Relaxed structures from a DFT study of gaseous CF3CHF; name: 1,2,2,2-tetrafluoroethyl radical

They can include metastable forms and fragments. An ion may have rearranged or come apart. Learned potentials proposed many of the starting structures.

The neutral form of the molecule with SMILES F[CH]C(F)(F)F (2 C, 4 F and 1 H atoms, doublet), relaxed in ωB97X-D3(BJ):
7
pbc="F F F"
F 1.637 0.784 0.413
C 0.852 -0.021 -0.29
C -0.597 0.03 0.064
F -0.829 -0.362 1.334
F -1.101 1.266 -0.06
F -1.277 -0.793 -0.749
H 1.314 -0.904 -0.712

The cation of the molecule with SMILES F[CH]C(F)(F)F (2 C, 4 F and 1 H atoms, charge +1, singlet), relaxed in ωB97X-D3(BJ):
7
pbc="F F F"
F 1.461 1.037 -0.368
C 0.864 -0.022 -0.173
C -0.662 0.003 0.139
F -0.794 -0.618 1.295
F -1.1 1.232 0.19
F -1.215 -0.68 -0.846
H 1.446 -0.953 -0.236

The anion of the molecule with SMILES F[CH]C(F)(F)F (2 C, 4 F and 1 H atoms, charge -1, singlet), relaxed in ωB97X-D3(BJ):
7
pbc="F F F"
F 1.6 0.749 0.637
C 0.913 0.026 -0.422
C -0.511 0.06 -0.074
F -0.906 -0.375 1.209
F -1.09 1.301 -0.135
F -1.235 -0.74 -0.913
H 1.228 -1.021 -0.303
